Relaxed structures from a DFT study of Sn on Al's site at the intrinsic stacking fault on (111) in AlAs (F-43m)

They can include metastable forms and reference structures, such as a clean host or a free molecule. Learned potentials proposed many of the starting structures, and made any amorphous part.

A guest at one site (Al95As96Sn, charge +1), relaxed in r2SCAN:
192
Lattice="12.0466 -6.9551 0 0 13.9102 0 0 0 26.2534" pbc="T T T"
As 6.023 -3.477 2.442
As 10.04 -3.478 2.444
As 0 0 2.443
As 4.016 0 2.443
As 8.031 0 2.442
As 2.008 3.478 2.443
As 6.023 3.477 2.444
As 10.04 3.478 2.442
As 0 6.955 2.442
As 4.016 6.955 2.442
As 8.032 6.956 2.442
As 2.008 10.433 2.444
Al 8.031 -4.636 3.254
Al 2.008 -1.158 3.256
Al 6.024 -1.159 3.255
Al 10.038 -1.159 3.254
Al 0.001 2.318 3.256
Al 4.015 2.318 3.256
Al 8.032 2.319 3.254
Al 2.008 5.796 3.255
Al 6.024 5.796 3.254
Al 10.039 5.796 3.255
Al 0 9.273 3.254
Al 4.016 9.273 3.254
As 8.028 -4.635 5.715
As 2.008 -1.16 5.72
As 6.024 -1.16 5.717
As 10.036 -1.158 5.715
As -0.001 2.319 5.72
As 4.016 2.319 5.72
As 8.034 2.32 5.715
As 2.008 5.796 5.717
As 6.026 5.797 5.715
As 10.038 5.796 5.717
As 0 9.27 5.715
As 4.015 9.27 5.715
Al 8.031 -2.318 6.529
Al 12.044 -2.315 6.523
Al 2.008 1.159 6.526
Al 6.028 1.16 6.523
Al 10.039 1.159 6.529
Al 4.019 4.64 6.523
Al 8.031 4.637 6.529
Al 12.045 4.632 6.523
Al 2.008 8.114 6.53
Al 6.023 8.114 6.529
Al 10.034 8.115 6.523
Al 4.017 11.587 6.523
As 8.031 -2.318 8.993
As 12.037 -2.312 8.987
As 2.007 1.159 9.003
As 6.034 1.163 8.987
As 10.039 1.159 8.991
As 4.024 4.643 8.987
As 8.031 4.637 8.993
As 12.045 4.625 8.987
As 2.008 8.114 8.993
As 6.023 8.114 8.991
As 10.028 8.119 8.987
As 4.017 11.58 8.987
Al 6.027 -3.481 9.815
Al 10.036 -3.476 9.814
Al 4.028 -0.008 9.766
Al 8.036 -0.002 9.815
Al 2.008 3.493 9.766
Al 6.026 3.479 9.814
Al 10.034 3.474 9.815
Al 12.033 6.947 9.765
Al -0.001 6.96 9.815
Al 4.016 6.96 9.815
Al 8.026 6.953 9.815
Al 2.008 10.43 9.814
As 4.129 -0.066 12.249
As 2.007 3.609 12.249
As 11.932 6.889 12.249
As 6.034 -3.485 12.285
As 10.034 -3.476 12.286
As 8.043 -0.006 12.285
As 6.027 3.479 12.286
As 10.027 3.47 12.285
As 8.019 6.949 12.285
As -0.001 6.968 12.285
As 4.016 6.968 12.285
As 2.007 10.428 12.286
Al 8.028 -2.317 13.127
Al 12.002 -2.284 13.139
Sn 2.007 1.159 13.128
Al 6.074 1.179 13.138
Al 10.038 1.159 13.125
Al 8.032 4.638 13.127
Al 12.038 4.582 13.138
Al 4.058 4.671 13.138
Al 2.007 8.111 13.127
Al 6.023 8.114 13.125
Al 9.987 8.134 13.138
Al 4.023 11.537 13.139
As 10.03 -5.791 15.594
As 8.03 -2.318 15.59
As 12.038 -2.314 15.595
As 6.031 1.164 15.595
As 10.039 1.159 15.588
As 4.024 4.641 15.595
As 8.032 4.637 15.59
As 2.008 8.113 15.59
As 6.023 8.114 15.588
As 0 11.582 15.595
As 4.015 11.582 15.595
As 2.008 1.159 15.734
Al 10.032 -3.474 16.424
Al 4.062 -0.027 16.44
Al 8.039 -0.003 16.418
Al 12.045 0.008 16.418
Al 2.008 3.531 16.44
Al 6.03 3.482 16.425
Al 10.032 3.472 16.418
Al 12 6.928 16.44
Al 4.017 6.963 16.419
Al 8.023 6.952 16.418
Al 2.008 10.425 16.425
Al 6.03 10.427 16.418
As 6.024 -3.478 18.871
As 10.037 -3.476 18.874
As 4.02 -0.003 18.885
As 8.033 0 18.871
As 2.008 3.483 18.885
As 6.026 3.479 18.874
As 10.039 3.477 18.87
As 0 6.956 18.871
As 4.016 6.956 18.871
As 8.03 6.955 18.87
As 12.043 6.953 18.885
As 2.008 10.43 18.874
Al 12.042 -4.634 19.696
Al 6.032 -1.164 19.699
Al 10.04 -1.157 19.694
Al 4.021 2.321 19.696
Al 8.033 2.317 19.694
Al 12.045 2.318 19.694
Al 2.008 5.806 19.699
Al 6.023 5.798 19.694
Al 10.031 5.791 19.699
Al 4.018 9.273 19.694
Al 8.03 9.272 19.694
Al 2.008 12.745 19.696
As 8.031 -4.637 22.147
As 2.008 -1.159 22.148
As 10.04 -1.159 22.147
As 0 2.319 22.148
As 4.016 2.319 22.148
As 8.032 2.318 22.147
As 6.024 5.796 22.147
As 0 9.274 22.148
As 4.016 9.274 22.148
As 6.025 -1.16 22.151
As 2.008 5.798 22.151
As 10.038 5.795 22.151
Al 10.039 -5.796 22.966
Al 4.017 -2.319 22.966
Al 8.033 -2.319 22.967
Al 2.008 1.159 22.966
Al 6.025 1.159 22.966
Al 10.039 1.159 22.966
Al 0 4.638 22.966
Al 4.016 4.638 22.966
Al 8.03 4.636 22.967
Al 2.008 8.116 22.967
Al 6.024 8.114 22.966
Al 0 11.591 22.966
As 10.04 -5.796 25.422
As 4.016 -2.318 25.422
As 8.032 -2.319 25.423
As 2.008 1.159 25.422
As 6.023 1.159 25.422
As 10.039 1.159 25.422
As 0.001 4.637 25.422
As 4.016 4.637 25.422
As 8.031 4.636 25.423
As 2.008 8.115 25.423
As 6.024 8.114 25.422
As 0.001 11.592 25.422
Al 6.024 -3.477 26.237
Al 10.04 -3.478 26.238
Al 0.001 0 26.237
Al 4.016 0 26.237
Al 8.032 0 26.237
Al 2.008 3.478 26.238
Al 6.023 3.477 26.238
Al 10.039 3.478 26.236
Al 0.001 6.955 26.237
Al 4.016 6.955 26.237
Al 8.032 6.955 26.236
Al 2.008 10.434 26.238

A guest at one site (Al95As96Sn, charge +1), relaxed in r2SCAN:
192
Lattice="12.0466 -6.9551 0 0 13.9102 0 0 0 26.2534" pbc="T T T"
As 6.02 -3.476 2.437
As 10.038 -3.477 2.439
As 0 0 2.44
As 4.018 0 2.439
As 8.032 0 2.441
As 2.01 3.478 2.439
As 6.027 3.479 2.437
As 10.039 3.476 2.439
As 0 6.951 2.437
As 4.016 6.955 2.441
As 8.03 6.955 2.439
As 2.008 10.431 2.439
Al 8.028 -4.635 3.244
Al 2.01 -1.16 3.244
Al 0.001 2.32 3.244
Al 4.02 2.32 3.244
Al 10.038 5.795 3.244
Al 0.001 9.269 3.244
Al 6.024 -1.159 3.252
Al 10.039 -1.159 3.252
Al 8.032 2.318 3.252
Al 2.009 5.796 3.252
Al 6.023 5.796 3.252
Al 4.016 9.273 3.252
As 8.019 -4.63 5.709
As 2.015 -1.163 5.712
As 6.024 -1.159 5.716
As 10.039 -1.16 5.717
As 0 2.326 5.712
As 4.028 2.325 5.709
As 8.032 2.318 5.717
As 2.009 5.796 5.717
As 6.024 5.796 5.717
As 10.032 5.792 5.713
As 0 9.259 5.708
As 4.015 9.273 5.716
Al 10.031 -5.792 6.478
Al 4.024 -2.323 6.532
Al 8.032 -2.314 6.532
Al 2.016 1.163 6.478
Al 6.028 1.156 6.532
Al 10.035 1.157 6.532
Al 0.001 4.645 6.532
Al 4.016 4.641 6.532
Al 8.024 4.632 6.532
Al 2.012 8.112 6.532
Al 6.02 8.112 6.532
Al 0.001 11.583 6.478
As 9.922 -5.729 8.952
As 4.02 -2.321 8.996
As 8.019 -2.311 8.994
As 10.039 1.144 8.994
As 2.125 1.227 8.952
As 6.036 1.166 8.994
As 0 4.642 8.996
As 4.028 4.644 8.994
As 8.027 4.634 8.996
As 2.009 8.1 8.994
As 6.011 8.121 8.994
As 0 11.457 8.952
Al 6.026 -3.479 9.838
Al 10.03 -3.423 9.846
Sn 0 0 9.826
Al 4.068 -0.02 9.846
Al 8.032 0 9.834
Al 9.996 3.442 9.847
Al 2.017 3.532 9.847
Al 6.022 3.476 9.838
Al 7.979 6.935 9.846
Al 0.001 6.957 9.838
Al 4.016 6.955 9.834
Al 2.051 10.398 9.846
As 6.024 -3.478 12.299
As 10.039 -3.469 12.302
As 4.023 -0.005 12.302
As 8.031 0 12.296
As 2.007 3.486 12.303
As 6.023 3.477 12.299
As 10.031 3.473 12.303
As 0 6.956 12.299
As 4.016 6.955 12.296
As 8.024 6.95 12.303
As 2.016 10.428 12.302
As 0 0 12.433
Al 4.022 -2.322 13.14
Al 8.025 -2.314 13.133
Al 6.031 1.161 13.133
Al 10.037 1.151 13.133
Al 0 4.644 13.14
Al 4.021 4.642 13.133
Al 8.025 4.633 13.14
Al 2.009 8.107 13.133
Al 6.016 8.116 13.133
Al 9.995 -5.771 13.153
Al 2.052 1.185 13.153
Al 0 11.54 13.153
As 10.034 -5.793 15.606
As 4.016 -2.319 15.597
As 8.03 -2.318 15.593
As 2.013 1.162 15.606
As 6.025 1.16 15.593
As 10.039 1.158 15.593
As 0 4.637 15.597
As 4.017 4.638 15.593
As 8.031 4.636 15.597
As 2.008 8.113 15.593
As 6.022 8.115 15.593
As 0 11.586 15.606
Al 6.025 -3.478 16.416
Al 10.037 -3.471 16.42
Al 0 0 16.417
Al 4.023 -0.002 16.42
Al 8.032 0 16.415
Al 2.01 3.485 16.42
Al 6.022 3.477 16.417
Al 10.034 3.473 16.42
Al 0 6.957 16.416
Al 4.016 6.955 16.415
Al 8.025 6.953 16.42
Al 2.013 10.428 16.42
As 6.024 -3.478 18.869
As 10.039 -3.477 18.872
As 0 0 18.869
As 4.017 0 18.872
As 8.031 0 18.869
As 2.009 3.479 18.872
As 6.023 3.477 18.869
As 10.039 3.477 18.872
As 0 6.955 18.869
As 4.016 6.955 18.869
As 8.03 6.955 18.872
As 2.009 10.432 18.872
Al 8.031 -4.636 19.689
Al 2.009 -1.16 19.688
Al 6.025 -1.16 19.688
Al 10.039 -1.158 19.688
Al 0 2.319 19.688
Al 4.017 2.319 19.689
Al 8.03 2.317 19.688
Al 2.008 5.798 19.689
Al 6.022 5.795 19.688
Al 10.038 5.796 19.688
Al 0 9.273 19.689
Al 4.017 9.273 19.688
As 8.031 -4.637 22.145
As 2.008 -1.159 22.143
As 6.024 -1.159 22.144
As 10.039 -1.159 22.144
As 0 2.318 22.143
As 4.016 2.318 22.145
As 8.031 2.318 22.144
As 2.008 5.796 22.144
As 6.023 5.796 22.144
As 10.04 5.796 22.143
As 0 9.273 22.145
As 4.016 9.273 22.144
Al 10.039 -5.796 22.959
Al 4.016 -2.318 22.958
Al 8.032 -2.318 22.96
Al 2.008 1.159 22.959
Al 6.024 1.159 22.96
Al 10.039 1.159 22.96
Al 0 4.637 22.958
Al 4.016 4.637 22.96
Al 8.032 4.637 22.958
Al 2.008 8.114 22.96
Al 6.024 8.114 22.96
Al 0 11.592 22.959
As 10.039 -5.796 25.418
As 4.015 -2.318 25.417
As 8.031 -2.318 25.418
As 2.008 1.159 25.418
As 6.024 1.159 25.418
As 10.039 1.159 25.418
As 0 4.636 25.417
As 4.016 4.637 25.418
As 8.032 4.637 25.417
As 2.008 8.114 25.418
As 6.023 8.114 25.418
As 0 11.592 25.418
Al 6.023 -3.477 26.229
Al 10.039 -3.477 26.23
Al 0.001 0 26.23
Al 4.016 0 26.23
Al 8.032 0 26.232
Al 2.008 3.478 26.23
Al 6.025 3.478 26.229
Al 10.039 3.477 26.23
Al 0.001 6.954 26.229
Al 4.016 6.955 26.232
Al 8.031 6.955 26.23
Al 2.008 10.432 26.23

A guest at one site (Al95As96Sn, charge +1), relaxed in r2SCAN:
192
Lattice="12.0466 -6.9551 0 0 13.9102 0 0 0 26.2534" pbc="T T T"
As 6.025 -3.478 2.448
As 10.039 -3.478 2.448
As 0 0 2.447
As 4.015 0 2.448
As 8.031 0 2.446
As 2.008 3.477 2.448
As 6.022 3.477 2.448
As 10.039 3.478 2.448
As 0 6.956 2.448
As 4.016 6.955 2.446
As 8.031 6.955 2.448
As 2.008 10.433 2.448
Al 8.032 -4.637 3.264
Al 2.008 -1.159 3.263
Al 6.024 -1.159 3.261
Al 10.039 -1.159 3.262
Al 0 2.318 3.263
Al 4.015 2.318 3.264
Al 8.031 2.318 3.262
Al 2.008 5.796 3.261
Al 6.023 5.796 3.262
Al 10.039 5.796 3.263
Al 0 9.275 3.264
Al 4.016 9.273 3.262
As 8.032 -4.637 5.723
As 2.008 -1.159 5.723
As 6.024 -1.159 5.72
As 10.039 -1.159 5.72
As 0 2.318 5.723
As 4.015 2.318 5.723
As 8.031 2.318 5.72
As 2.008 5.796 5.72
As 6.023 5.796 5.72
As 10.039 5.796 5.723
As 0 9.274 5.723
As 4.016 9.273 5.72
Al 10.04 -5.796 6.536
Al 4.017 -2.319 6.532
Al 8.031 -2.318 6.533
Al 2.007 1.159 6.536
Al 6.024 1.159 6.533
Al 10.039 1.159 6.533
Al 0 4.638 6.532
Al 4.016 4.637 6.533
Al 8.03 4.636 6.532
Al 2.008 8.114 6.533
Al 6.023 8.114 6.533
Al 0 11.592 6.536
As 10.038 -5.796 8.999
As 4.018 -2.32 8.992
As 8.03 -2.317 8.994
As 2.009 1.159 8.999
As 6.026 1.16 8.993
As 10.039 1.157 8.993
As 0 4.639 8.992
As 4.018 4.638 8.994
As 8.029 4.635 8.992
As 2.008 8.112 8.993
As 6.022 8.115 8.994
As 0 11.591 8.999
Al 6.025 -3.478 9.814
Al 10.039 -3.473 9.807
Al 0.001 0 9.812
Al 4.021 -0.002 9.807
Al 8.031 0 9.814
Al 2.009 3.482 9.808
Al 6.023 3.477 9.814
Al 10.035 3.474 9.808
Al 0 6.956 9.814
Al 4.016 6.955 9.814
Al 8.027 6.953 9.808
Al 2.012 10.429 9.807
As 6.025 -3.479 12.286
As 10.038 -3.466 12.279
As 0.001 -0.001 12.296
As 4.027 -0.005 12.279
As 8.032 -0.001 12.284
As 2.01 3.489 12.279
As 6.023 3.477 12.286
As 10.029 3.47 12.279
As 8.021 6.95 12.279
As 0.001 6.956 12.286
As 4.016 6.955 12.284
As 2.018 10.425 12.279
Al 10.026 -5.788 13.056
Al 4.019 -2.321 13.105
Al 8.028 -2.315 13.107
Al 2.022 1.167 13.056
Al 6.029 1.16 13.107
Al 10.038 1.153 13.107
Al 0 4.64 13.105
Al 4.02 4.64 13.107
Al 8.028 4.635 13.105
Al 2.009 8.109 13.107
Al 6.019 8.115 13.107
Al 0.001 11.575 13.056
As 9.926 -5.731 15.54
As 2.122 1.224 15.54
As 0.001 11.461 15.54
As 4.022 -2.322 15.577
As 8.022 -2.312 15.578
As 10.038 1.147 15.578
As 6.035 1.164 15.578
As 0.001 4.643 15.577
As 4.027 4.643 15.578
As 8.026 4.633 15.577
As 2.01 8.102 15.578
As 6.013 8.119 15.578
Al 6.028 -3.48 16.412
Al 10.034 -3.423 16.423
Sn 0.001 0 16.415
Al 4.067 -0.023 16.423
Al 8.032 0 16.41
Al 9.995 3.445 16.423
Al 2.014 3.532 16.423
Al 6.021 3.475 16.412
Al 7.982 6.932 16.423
Al 0.001 6.959 16.412
Al 4.016 6.955 16.41
Al 2.053 10.4 16.423
As 6.023 -3.477 18.867
As 10.033 -3.472 18.872
As 4.024 0.002 18.872
As 8.032 0 18.866
As 2.015 3.483 18.872
As 6.025 3.478 18.867
As 10.038 3.469 18.872
As 0.001 6.954 18.867
As 4.016 6.955 18.866
As 8.024 6.958 18.872
As 2.01 10.424 18.872
As 0.001 0 19.015
Al 8.025 -4.633 19.698
Al 2.055 -1.186 19.721
Al 6.032 -1.163 19.697
Al 10.039 -1.151 19.697
Al 4.022 2.322 19.698
Al 8.025 2.313 19.697
Al 0.001 2.372 19.721
Al 2.01 5.805 19.697
Al 6.016 5.792 19.697
Al 9.992 5.768 19.721
Al 0.001 9.266 19.698
Al 4.023 9.268 19.697
As 8.03 -4.636 22.149
As 6.025 -1.16 22.15
As 10.039 -1.158 22.15
As 4.018 2.319 22.149
As 8.031 2.317 22.15
As 2.008 5.797 22.15
As 6.023 5.796 22.15
As 0 9.271 22.149
As 4.017 9.273 22.15
As 2.012 -1.162 22.166
As 0 2.323 22.166
As 10.035 5.793 22.166
Al 10.034 -5.793 22.975
Al 4.024 -2.323 22.979
Al 8.032 -2.317 22.972
Al 2.014 1.162 22.975
Al 6.024 1.158 22.972
Al 10.038 1.159 22.972
Al 0 4.646 22.979
Al 4.015 4.638 22.972
Al 8.023 4.632 22.979
Al 2.009 8.114 22.972
Al 6.023 8.113 22.972
Al 0 11.585 22.975
As 10.038 -5.796 25.428
As 4.018 -2.32 25.43
As 8.032 -2.319 25.425
As 2.008 1.159 25.428
As 6.023 1.159 25.425
As 10.039 1.16 25.425
As 0 4.639 25.43
As 4.015 4.637 25.425
As 8.029 4.636 25.43
As 2.008 8.115 25.425
As 6.024 8.114 25.425
As 0 11.591 25.428
Al 6.026 -3.479 26.246
Al 10.039 -3.477 26.246
Al 0 0 26.245
Al 4.017 0 26.245
Al 8.031 0 26.243
Al 2.008 3.478 26.246
Al 6.021 3.476 26.246
Al 10.038 3.477 26.246
Al 0 6.958 26.246
Al 4.016 6.955 26.243
Al 8.03 6.955 26.246
Al 2.009 10.432 26.245

A guest at one site (Al95As96Sn, charge +1), relaxed in r2SCAN:
192
Lattice="12.0466 -6.9551 0 0 13.9102 0 0 0 26.2534" pbc="T T T"
Al 6.031 -3.483 0.001
Al 10.034 -3.474 0.001
Al 4.062 -0.026 0.024
Al 8.039 -0.003 0.001
Al 2.008 3.531 0.023
Al 6.03 3.481 0.002
Al 10.033 3.472 0.001
Al 12.002 6.928 0.023
Al 0 6.963 0.001
Al 4.017 6.964 0.001
Al 8.024 6.952 0.001
Al 2.008 10.426 0.002
As 6.024 -3.478 2.453
As 10.038 -3.477 2.453
As 4.02 -0.002 2.469
As 8.032 0 2.453
As 2.008 3.482 2.468
As 6.025 3.479 2.453
As 10.039 3.477 2.453
As 0 6.956 2.453
As 4.016 6.956 2.453
As 8.031 6.955 2.453
As 12.043 6.953 2.468
As 2.008 10.431 2.453
Al 8.031 -4.638 3.276
Al 12.042 -4.634 3.279
Al 6.032 -1.164 3.282
Al 10.04 -1.158 3.276
Al 4.022 2.322 3.279
Al 8.032 2.317 3.276
Al 2.008 5.805 3.282
Al 6.023 5.797 3.276
Al 10.032 5.792 3.282
Al -0.001 9.273 3.276
Al 4.017 9.273 3.276
Al 2.008 12.745 3.279
As 8.032 -4.637 5.729
As 2.008 -1.16 5.732
As 6.025 -1.16 5.734
As 10.039 -1.159 5.729
As 0 2.319 5.731
As 4.016 2.319 5.732
As 8.031 2.318 5.729
As 2.008 5.798 5.734
As 6.023 5.796 5.729
As 10.038 5.795 5.734
As 0 9.274 5.729
As 4.016 9.274 5.729
Al 10.038 -5.796 6.549
Al 4.017 -2.319 6.549
Al 8.033 -2.319 6.549
Al 2.008 1.159 6.548
Al 6.025 1.159 6.549
Al 10.039 1.159 6.547
Al 0 4.638 6.549
Al 4.016 4.638 6.549
Al 8.03 4.636 6.549
Al 2.008 8.116 6.549
Al 6.024 8.114 6.547
Al 0 11.591 6.549
As 10.039 -5.796 9.004
As 4.016 -2.318 9.004
As 8.032 -2.319 9.004
As 2.008 1.159 9.004
As 6.024 1.159 9.004
As 10.039 1.159 9.002
As 0 4.637 9.004
As 4.016 4.637 9.004
As 8.031 4.636 9.004
As 2.008 8.115 9.004
As 6.024 8.114 9.002
As 0 11.592 9.004
Al 6.024 -3.478 9.825
Al 10.039 -3.478 9.826
Al 0 0 9.826
Al 4.016 0 9.826
Al 8.032 0 9.825
Al 2.008 3.478 9.826
Al 6.023 3.478 9.826
Al 10.039 3.477 9.825
Al 0 6.956 9.825
Al 4.016 6.956 9.825
Al 8.031 6.955 9.825
Al 2.008 10.433 9.826
As 6.023 -3.478 12.291
As 10.039 -3.477 12.292
As 0 0 12.292
As 4.016 0 12.292
As 8.032 0 12.291
As 2.008 3.478 12.292
As 6.024 3.478 12.292
As 10.039 3.477 12.291
As 0 6.955 12.291
As 4.016 6.955 12.291
As 8.031 6.955 12.291
As 2.008 10.432 12.292
Al 10.038 -5.796 13.109
Al 4.016 -2.319 13.11
Al 8.03 -2.318 13.109
Al 2.008 1.159 13.11
Al 6.024 1.159 13.11
Al 10.039 1.159 13.111
Al 0 4.637 13.109
Al 4.016 4.637 13.11
Al 8.032 4.637 13.109
Al 2.008 8.113 13.109
Al 6.023 8.114 13.111
Al 0 11.591 13.11
As 10.038 -5.795 15.579
As 4.016 -2.32 15.579
As 8.028 -2.316 15.577
As 2.008 1.159 15.58
As 6.025 1.16 15.579
As 10.039 1.159 15.58
As -0.001 4.638 15.579
As 4.017 4.638 15.579
As 8.035 4.639 15.577
As 2.008 8.111 15.577
As 6.024 8.114 15.58
As 0 11.59 15.579
Al 6.024 -3.478 16.391
Al 10.035 -3.475 16.383
Al 4.018 -0.001 16.383
Al 8.032 0 16.391
Al 2.008 3.48 16.383
Al 6.028 3.48 16.383
Al 10.039 3.477 16.391
Al 0 6.956 16.391
Al 4.017 6.956 16.391
Al 8.031 6.955 16.391
Al 12.045 6.954 16.383
Al 2.008 10.428 16.383
As 10.027 -3.471 18.847
As 6.036 3.484 18.848
As 2.008 10.418 18.848
As 6.024 -3.478 18.855
As 4.023 -0.004 18.851
As 8.032 0 18.855
As 2.008 3.485 18.851
As 10.039 3.477 18.855
As 0 6.955 18.855
As 4.017 6.956 18.855
As 8.031 6.955 18.855
As 12.04 6.951 18.851
Al 12.039 -4.632 19.617
Al 4.024 2.323 19.617
Al 2.008 12.742 19.617
Al 6.031 -1.164 19.67
Al 10.04 -1.155 19.671
Al 8.035 2.316 19.671
Al 12.043 2.316 19.671
Al 2.008 5.805 19.67
Al 6.023 5.8 19.671
Al 10.032 5.791 19.67
Al 4.02 9.272 19.671
Al 8.028 9.271 19.671
As 8.02 -4.631 22.134
As 11.932 -4.57 22.091
As 6.03 -1.163 22.135
As 10.028 -1.152 22.134
As 8.044 2.324 22.134
As 4.132 2.385 22.092
As 2.008 5.803 22.134
As 6.035 5.803 22.134
As 10.034 5.792 22.134
As 0 9.26 22.134
As 4.017 9.26 22.134
As 2.008 12.617 22.092
Al 8.035 -2.32 22.97
Al 12.041 -2.264 22.979
Al 6.075 1.137 22.979
Sn 2.008 1.159 22.964
Al 10.039 1.159 22.967
Al 8.029 4.635 22.97
Al 12.003 4.603 22.979
Al 4.023 4.692 22.979
Al 2.009 8.118 22.97
Al 6.024 8.114 22.967
Al 9.989 8.093 22.979
Al 4.06 11.559 22.979
As 10.032 -5.793 25.428
As 8.031 -2.318 25.424
As 12.041 -2.313 25.428
As 6.031 1.162 25.429
As 10.039 1.159 25.423
As 4.023 4.642 25.429
As 8.033 4.637 25.425
As 2.008 8.113 25.425
As 6.024 8.114 25.423
As -0.001 11.584 25.429
As 4.017 11.584 25.429
As 2.008 1.159 25.567

A guest at one site (Al95As96Sn, charge +1), relaxed in r2SCAN:
192
Lattice="12.0466 -6.9551 0 0 13.9102 0 0 0 26.2534" pbc="T T T"
Al 10.032 -3.422 0.005
Al 4.067 -0.021 0.005
Al 9.995 3.445 0.005
Al 2.015 3.533 0.005
Al 7.98 6.934 0.005
Al 2.052 10.4 0.005
As 6.022 -3.476 2.45
As 8.031 0.001 2.449
As 0 6.955 2.45
As 4.016 6.956 2.449
As 10.033 -3.472 2.454
As 4.023 0.003 2.454
As 2.014 3.483 2.454
As 6.024 3.479 2.45
As 10.038 3.47 2.454
As 8.024 6.959 2.454
As 2.009 10.425 2.454
As 0 0.001 2.592
Al 8.025 -4.633 3.281
Al 2.053 -1.185 3.302
Al 6.031 -1.162 3.28
Al 10.038 -1.15 3.28
Al 4.022 2.322 3.281
Al 8.024 2.314 3.28
Al 0 2.372 3.302
Al 2.009 5.805 3.28
Al 6.016 5.793 3.28
Al 9.993 5.77 3.302
Al 0 9.267 3.281
Al 4.022 9.269 3.28
As 8.029 -4.635 5.732
As 2.011 -1.161 5.747
As 6.024 -1.159 5.732
As 10.038 -1.158 5.732
As 0 2.323 5.747
As 4.017 2.32 5.732
As 8.03 2.318 5.732
As 2.008 5.797 5.732
As 6.022 5.796 5.732
As 10.035 5.794 5.747
As 0 9.272 5.732
As 4.016 9.273 5.732
Al 10.033 -5.792 6.558
Al 4.023 -2.322 6.561
Al 8.031 -2.317 6.554
Al 2.013 1.163 6.558
Al 6.024 1.159 6.554
Al 10.038 1.16 6.554
Al 0 4.646 6.56
Al 4.015 4.639 6.554
Al 8.023 4.633 6.561
Al 2.009 8.115 6.554
Al 6.023 8.114 6.554
Al 0 11.586 6.558
As 10.038 -5.795 9.009
As 4.017 -2.319 9.011
As 8.031 -2.318 9.007
As 2.008 1.16 9.009
As 6.023 1.16 9.007
As 10.038 1.16 9.007
As 0 4.639 9.011
As 4.015 4.637 9.007
As 8.029 4.637 9.011
As 2.008 8.115 9.007
As 6.023 8.115 9.007
As 0 11.592 9.009
Al 6.025 -3.478 9.834
Al 10.038 -3.476 9.833
Al 0 0.001 9.833
Al 4.016 0.001 9.833
Al 8.031 0.001 9.832
Al 2.008 3.479 9.833
Al 6.021 3.477 9.834
Al 10.038 3.477 9.833
Al 0 6.958 9.834
Al 4.015 6.956 9.832
Al 8.03 6.956 9.833
Al 2.008 10.432 9.833
As 6.023 -3.477 12.297
As 10.038 -3.477 12.296
As 0 0.001 12.296
As 4.015 0.001 12.296
As 8.031 0.001 12.295
As 2.008 3.478 12.296
As 6.023 3.478 12.297
As 10.039 3.478 12.296
As 0 6.956 12.297
As 4.015 6.956 12.295
As 8.031 6.956 12.296
As 2.007 10.433 12.296
Al 10.038 -5.795 13.118
Al 4.015 -2.318 13.117
Al 8.031 -2.317 13.118
Al 2.007 1.16 13.118
Al 6.023 1.16 13.118
Al 10.038 1.16 13.118
Al 0 4.637 13.117
Al 4.015 4.638 13.118
Al 8.031 4.637 13.117
Al 2.008 8.115 13.118
Al 6.023 8.115 13.118
Al 0 11.592 13.118
As 10.039 -5.795 15.584
As 4.015 -2.317 15.583
As 8.031 -2.317 15.584
As 2.008 1.16 15.584
As 6.024 1.16 15.584
As 10.039 1.16 15.584
As 0 4.637 15.583
As 4.016 4.638 15.584
As 8.032 4.638 15.583
As 2.008 8.115 15.584
As 6.023 8.115 15.584
As 0 11.592 15.584
Al 6.022 -3.476 16.394
Al 10.039 -3.476 16.395
Al 0 0.001 16.395
Al 4.016 0.001 16.395
Al 8.031 0.001 16.397
Al 2.008 3.479 16.395
Al 6.024 3.479 16.394
Al 10.039 3.478 16.395
Al 0 6.955 16.394
Al 4.016 6.956 16.397
Al 8.031 6.956 16.395
Al 2.008 10.433 16.395
As 6.02 -3.475 18.855
As 10.037 -3.476 18.856
As 0 0.001 18.857
As 4.017 0.001 18.857
As 8.031 0.001 18.858
As 2.009 3.479 18.856
As 6.027 3.48 18.855
As 10.039 3.477 18.857
As 0 6.952 18.855
As 4.016 6.956 18.858
As 8.03 6.956 18.856
As 2.008 10.432 18.857
Al 8.027 -4.634 19.661
Al 2.01 -1.159 19.661
Al 6.024 -1.158 19.67
Al 10.038 -1.158 19.669
Al 0 2.321 19.661
Al 4.02 2.321 19.662
Al 8.031 2.318 19.67
Al 2.008 5.797 19.669
Al 6.023 5.797 19.67
Al 10.037 5.796 19.661
Al 0 9.27 19.662
Al 4.016 9.274 19.67
As 8.019 -4.629 22.126
As 2.015 -1.162 22.13
As 6.024 -1.158 22.134
As 10.038 -1.158 22.134
As 0 2.327 22.13
As 4.028 2.326 22.126
As 8.031 2.318 22.134
As 2.009 5.797 22.134
As 6.023 5.797 22.134
As 10.032 5.793 22.13
As 0 9.26 22.126
As 4.016 9.274 22.134
Al 10.031 -5.791 22.896
Al 4.023 -2.322 22.949
Al 8.032 -2.313 22.95
Al 2.016 1.164 22.896
Al 6.027 1.157 22.95
Al 10.035 1.158 22.95
Al 0 4.646 22.949
Al 4.015 4.642 22.95
Al 8.024 4.633 22.949
Al 2.012 8.113 22.95
Al 6.02 8.112 22.95
Al 0 11.583 22.896
As 9.923 -5.729 25.37
As 4.021 -2.321 25.414
As 8.02 -2.31 25.413
As 10.038 1.146 25.413
As 2.123 1.227 25.371
As 6.035 1.166 25.413
As 0 4.644 25.413
As 4.027 4.645 25.413
As 8.025 4.634 25.413
As 2.009 8.102 25.413
As 6.011 8.121 25.413
As 0 11.459 25.371
Al 6.027 -3.479 26.249
Sn 0 0 26.243
Al 8.031 0.001 26.246
Al 6.02 3.476 26.249
Al 0 6.96 26.249
Al 4.016 6.956 26.246
